Relaxed structures: amorphous Co63Fe27Hf5Ta5

A learned potential made each cell by melting and quenching, and DFT then relaxed it at 0 K.

A cell of the glass, with its volume free (Co63Fe27Hf5Ta5), relaxed in r2SCAN:
100
Lattice="10.637 0 0 0 10.637 0 0 0 10.637" pbc="T T T"
Fe 7.996 0.581 0.286
Fe 3.301 7.123 0.295
Co 1.146 2.491 0.425
Co 9.369 4.517 0.617
Co 3.304 9.382 0.622
Co 5.616 6.368 0.889
Hf 1.274 5.405 0.995
Co 5.611 0.045 1.066
Co 3.219 1.218 1.084
Co 7.31 2.703 1.137
Co 0.445 7.777 1.074
Fe 8.954 7.071 1.167
Fe 7.116 8.919 1.181
Ta 1.074 10.118 1.626
Co 9.877 1.653 1.695
Co 5.228 4.167 1.663
Co 9.208 9.634 1.741
Fe 7.449 5.267 1.832
Fe 2.954 3.388 2.02
Co 4.926 8.238 2.192
Co 3.716 5.908 2.297
Fe 5.234 1.87 2.49
Co 0.502 3.666 2.606
Fe 2.27 7.809 2.588
Fe 3.675 10.171 2.773
Fe 1.452 1.538 2.933
Fe 8.864 3.532 2.87
Fe 9.937 5.874 3.019
Hf 7.8 0.902 3.215
Ta 7.478 7.635 3.298
Fe 10.413 8.257 3.391
Co 6.548 3.594 3.453
Co 10.319 0.022 3.743
Fe 1.933 5.464 3.712
Co 5.58 6.009 3.712
Co 5.709 10.275 3.837
Co 3.499 1.543 3.998
Co 4.226 3.884 3.962
Co 1.885 9.662 4.136
Co 7.997 5.239 4.263
Co 10.208 2.254 4.358
Co 1.927 3.325 4.566
Ta 3.944 8.035 4.646
Co 8.466 9.392 4.621
Co 5.647 2.053 5.019
Co 10.387 4.542 5.009
Co 8.047 2.887 5.13
Co 1.358 7.205 5.137
Co 9.624 6.946 5.412
Co 6.189 8.783 5.544
Co 4.133 0.029 5.632
Co 5.893 4.619 5.606
Co 3.343 5.272 5.647
Co 0.046 9.199 5.636
Hf 1.426 1.018 5.755
Co 7.309 6.868 5.805
Co 9.459 0.602 5.968
Fe 3.79 2.791 6.324
Hf 6.967 0.385 6.427
Co 8.492 4.905 6.472
Co 5.069 6.72 6.51
Co 2.271 9.185 6.48
Co 1.454 3.394 6.839
Co 8.685 8.999 6.953
Co 6.806 3.159 7.085
Fe 2.82 7.053 7.148
Ta 9.577 2.794 7.188
Fe 0.389 5.481 7.197
Fe 4.718 9.218 7.432
Fe 0.357 7.82 7.611
Co 2.913 0.457 7.763
Co 8.804 6.765 7.817
Co 5.083 1.483 7.875
Fe 6.633 5.511 7.87
Co 6.712 7.986 7.933
Fe 0.399 10.151 7.915
Co 2.867 4.726 8.045
Co 8.94 0.628 8.367
Co 4.945 3.798 8.413
Fe 0.795 1.757 8.536
Co 8.737 4.546 8.876
Co 2.981 8.722 8.901
Co 4.612 6.344 8.953
Fe 7.263 2.207 9.102
Co 6.646 10.478 9.094
Co 3.015 2.47 9.232
Fe 0.678 4.075 9.266
Co 1.843 6.43 9.253
Co 4.32 0.193 9.637
Hf 8.904 8.866 9.621
Co 10.17 6.363 9.685
Co 0.937 8.749 9.813
Co 1.991 0.26 9.918
Co 9.46 2.523 9.996
Fe 7.508 6.511 9.976
Ta 5.419 8.487 10.04
Fe 6.414 4.414 10.189
Co 10.333 0.355 10.329
Co 3.651 4.655 10.465
Fe 5.052 2.33 10.595

A cell of the glass, with its volume free (Co63Fe27Hf5Ta5), relaxed in r2SCAN:
100
Lattice="10.6437 0 0 0 10.6437 0 0 0 10.6437" pbc="T T T"
Ta 8.491 6.759 0.008
Co 2.07 3.862 0.191
Co 10.511 4.968 0.248
Co 4.117 5.398 0.269
Co 6.587 8.806 0.38
Co 8.747 3.194 0.725
Fe 4.159 7.954 0.685
Fe 6.514 2.524 0.984
Co 4.032 1.963 1.108
Fe 1.884 9.483 1.325
Co 1.696 1.399 1.421
Ta 1.998 6.648 1.385
Co 6.122 6.454 1.453
Co 10.084 0.733 1.575
Fe 4.528 10.299 1.685
Fe 10.111 8.836 1.793
Hf 7.427 0.01 2.048
Fe 0.229 3.416 2.014
Fe 5.348 4.282 2.238
Fe 7.922 7.897 2.208
Co 3 3.786 2.264
Fe 10.307 6.268 2.255
Hf 8.102 4.941 2.554
Co 5.561 8.388 2.657
Co 8.188 2.41 2.881
Co 4.066 6.275 2.883
Co 5.693 1.99 3.111
Co 3.202 8.624 3.054
Co 1.584 5.221 3.432
Fe 0.981 10.436 3.385
Fe 0.852 7.956 3.583
Hf 3.251 1.164 3.684
Fe 10.162 1.688 3.867
Fe 6.287 6.284 3.906
Fe 9.336 9.903 3.945
Co 5.262 10.311 4.107
Co 1.624 2.934 4.173
Co 10.174 4.21 4.23
Fe 8.988 7.462 4.301
Co 7.154 9.002 4.266
Co 6.496 3.646 4.569
Co 7.419 0.8 4.735
Ta 3.932 4.312 4.684
Co 2.612 6.712 4.824
Co 0.145 6.274 5.1
Ta 4.712 7.946 5.168
Co 8.21 5.421 5.33
Fe 2.253 9.074 5.261
Fe 8.559 2.884 5.412
Co 5.284 1.63 5.478
Co 1.349 0.692 5.556
Co 0.012 9.088 5.795
Co 9.656 0.79 6.045
Co 1.683 4.643 6.015
Fe 7.186 7.513 6.045
Co 3.647 0.045 6.056
Co 0.314 2.793 6.1
Co 5.948 5.472 6.11
Co 8.339 9.569 6.378
Co 2.797 2.484 6.608
Co 5.977 9.735 6.602
Co 3.793 5.911 6.776
Fe 9.402 7.286 6.819
Fe 9.817 4.781 6.852
Co 7.317 1.341 7.032
Co 5.065 3.339 7.001
Co 7.375 3.865 7.14
Hf 1.462 7.011 7.319
Co 3.601 8.772 7.474
Co 5.537 7.39 7.591
Co 1.516 9.934 7.684
Co 0.724 1.412 7.849
Co 9.27 2.513 7.913
Co 7.665 5.995 8.01
Hf 4.759 0.933 8.136
Fe 9.404 0.172 8.326
Co 3.155 4.312 8.418
Fe 0.791 3.926 8.482
Fe 7.665 8.345 8.508
Co 10.273 8.7 8.506
Fe 5.5 5.012 8.559
Co 10.098 6.18 8.804
Co 7.107 10.529 8.87
Co 3.735 6.824 9.027
Fe 6.914 2.598 9.113
Co 5.102 9.114 9.247
Co 8.82 4.252 9.294
Ta 2.399 1.9 9.477
Fe 2.255 8.544 9.61
Co 1.729 5.884 9.69
Co 5.977 6.91 9.833
Co 4.724 3.237 9.98
Fe 0.492 10.471 10.133
Co 0.005 2.384 10.195
Co 8.514 1.142 10.332
Co 3.311 10.492 10.303
Co 0.248 7.665 10.542
Co 8.842 9.444 10.532
Co 5.755 0.628 10.566
Co 6.761 4.682 10.601

A cell of the glass, with its volume free (Co63Fe27Hf5Ta5), relaxed in r2SCAN:
100
Lattice="10.6476 0 0 0 10.6476 0 0 0 10.6476" pbc="T T T"
Co 9.963 2.463 0.001
Co 1.651 8.28 0.131
Co 10.567 10.404 0.226
Co 1.509 1.85 0.3
Co 4.599 5.173 0.326
Fe 2.646 3.963 0.64
Co 5.742 9.408 0.569
Fe 8.102 9.821 0.622
Fe 0.957 5.964 0.729
Ta 4.019 1.398 0.823
Fe 9.75 7.849 0.987
Co 5.981 2.911 1.191
Co 3.053 6.505 1.321
Co 8.383 1.338 1.482
Co 5.532 7.077 1.488
Fe 3.607 8.88 1.472
Co 0.412 3.754 1.597
Fe 8.534 3.817 1.618
Fe 7.961 6.352 1.703
Co 1.712 10.437 1.73
Fe 6.132 0.456 2.22
Co 10.634 1.484 2.191
Co 6.202 4.946 2.307
Co 7.385 8.528 2.361
Co 9.818 9.795 2.434
Fe 4.099 4.079 2.602
Co 10.117 5.736 2.572
Fe 2.318 2.246 2.733
Hf 1.18 7.977 2.941
Co 3.6 0.16 2.966
Co 7.164 2.633 3.211
Co 5.315 8.922 3.166
Fe 3.996 6.833 3.347
Ta 1.806 4.977 3.423
Fe 4.777 2 3.631
Co 8.191 4.89 3.712
Fe 9.04 7.582 3.688
Fe 8 10.558 3.666
Co 9.324 2.415 3.89
Fe 0.97 0.083 3.968
Fe 6.526 6.702 3.954
Co 3.14 9.048 4.317
Fe 5.957 4.176 4.534
Co 0.99 2.508 4.595
Co 10.165 4.456 4.786
Co 5.117 10.513 4.807
Co 9.868 9.397 4.955
Fe 3.372 3.225 5.064
Co 2.389 6.833 5.074
Co 2.85 0.753 5.233
Fe 6.631 1.615 5.211
Co 0.049 6.687 5.163
Co 4.156 5.371 5.341
Co 4.887 7.859 5.394
Fe 8.875 0.946 5.707
Co 8.047 3.538 5.84
Co 8.24 6.04 5.754
Hf 7.452 8.605 5.77
Co 1.533 4.567 6.018
Ta 1.425 8.845 6.151
Co 0.465 0.57 6.308
Co 10.296 2.842 6.546
Co 6.075 6.105 6.498
Co 3.94 9.514 6.668
Co 5.593 3.725 6.795
Co 6.194 10.424 6.837
Fe 4.416 1.659 6.882
Co 1.984 2.411 6.917
Co 9.83 7.761 7.142
Fe 9.886 5.304 7.227
Co 1.464 6.438 7.329
Fe 3.746 6.844 7.272
Co 9.152 10.043 7.433
Co 3.423 4.331 7.577
Fe 2.39 0.196 7.689
Hf 7.245 1.773 7.841
Co 5.595 8.194 7.984
Co 7.411 4.574 8.136
Fe 7.783 6.95 8.125
Co 9.346 3.262 8.512
Fe 0.355 1.391 8.611
Co 2.735 8.493 8.596
Co 0.518 9.587 8.629
Co 5.374 5.831 8.78
Co 7.199 9.64 8.895
Hf 1.18 4.101 8.967
Ta 4.726 10.592 9.013
Co 2.949 2.074 9.089
Co 0.416 7.043 9.201
Ta 5.134 3.199 9.348
Co 9.244 8.546 9.45
Fe 8.881 0.648 9.545
Co 2.773 6.127 9.546
Hf 9.264 5.451 10.106
Co 4.446 7.708 10.076
Co 2.292 10.452 10.051
Co 7.73 2.951 10.181
Co 7.128 7.559 10.331
Co 6.521 0.951 10.448
Co 6.817 5.077 10.582

A cell of the glass, with its volume free (Co63Fe27Hf5Ta5), relaxed in r2SCAN:
100
Lattice="10.6445 0 0 0 10.6445 0 0 0 10.6445" pbc="T T T"
Co 1.835 9.321 0.016
Co 9.933 9.751 0.007
Co 9.144 1.352 0.082
Fe 3.829 4.733 0.098
Hf 4.711 9.06 0.11
Co 10.253 5.462 0.193
Co 3.273 0.586 0.679
Co 0.089 3.016 0.72
Co 7.055 1.783 0.897
Co 5.387 6.625 0.948
Co 7.255 8.064 0.987
Fe 2.404 2.725 1.229
Co 3.046 7.114 1.248
Co 6.27 4.304 1.344
Fe 8.067 5.893 1.271
Co 1.688 4.947 1.467
Co 8.631 3.461 1.625
Ta 0.833 0.348 1.732
Co 4.703 2.597 1.699
Hf 0.275 7.724 1.693
Co 3.01 9.395 2.14
Co 5.162 0.367 2.21
Ta 7.802 10.154 2.16
Co 9.413 1.409 2.45
Co 4.083 5.153 2.406
Fe 10.178 5.06 2.497
Co 5.656 8.766 2.722
Co 0.798 2.953 2.956
Co 2.811 1.11 3.122
Co 7.023 2.124 3.226
Fe 6.182 6.476 3.167
Co 8.548 7.251 3.199
Co 7.742 4.754 3.3
Fe 3.753 7.503 3.404
Co 9.933 9.681 3.358
Co 5.606 3.964 3.73
Fe 3.105 3.458 3.82
Ta 1.762 5.762 3.794
Fe 1.578 9.466 4.04
Co 9.342 3.036 4.067
Fe 4.845 1.696 4.286
Fe 3.931 9.914 4.286
Co 0.468 1.03 4.481
Fe 10.593 7.599 4.479
Fe 6.338 10.458 4.457
Co 8.532 0.689 4.555
Fe 9.509 5.324 4.711
Co 7.932 8.788 4.798
Fe 4.465 5.643 4.858
Fe 5.431 8.054 5.146
Fe 0.806 3.34 5.297
Co 7.393 3.67 5.337
Co 7.024 6.025 5.48
Co 2.887 1.518 5.671
Co 6.555 1.675 6.049
Co 4.794 3.48 6.037
Co 2.707 4.53 6.017
Hf 2.844 7.531 6.008
Co 0.617 5.833 6.12
Ta 10.186 9.869 6.054
Fe 9.065 7.219 6.288
Co 2.166 9.982 6.367
Fe 4.785 10.489 6.405
Hf 9.172 2.149 6.642
Fe 7.687 10.433 6.814
Co 9.038 4.699 6.879
Co 6.846 8.292 6.92
Co 0.919 1.252 7.204
Co 5.233 6.209 7.162
Co 0.559 7.865 7.248
Fe 6.625 3.869 7.549
Co 0.633 3.953 7.507
Fe 2.665 2.795 7.71
Co 4.551 8.512 7.731
Co 5.03 1.891 7.889
Co 2.322 5.661 8.018
Fe 7.687 6.246 7.959
Fe 8.888 8.684 8.329
Co 4.302 4.397 8.353
Fe 10.312 5.944 8.462
Co 0.723 9.876 8.504
Co 5.996 10.213 8.461
Ta 3.177 0.154 8.641
Co 9.449 0.371 8.581
Co 2.464 8.258 8.685
Co 7.372 1.603 8.824
Co 10.294 2.541 8.972
Co 6.442 7.877 9.232
Co 4.106 6.724 9.378
Co 1.536 3.954 9.726
Hf 8.393 4.019 9.69
Fe 6.163 5.542 9.679
Co 0.143 7.854 9.665
Co 1.235 1.214 9.938
Co 3.534 2.468 9.852
Fe 5.782 3.159 9.903
Co 8.611 7.046 10.014
Fe 1.77 6.348 10.171
Co 7.574 10.01 10.174
Co 5.367 0.894 10.273
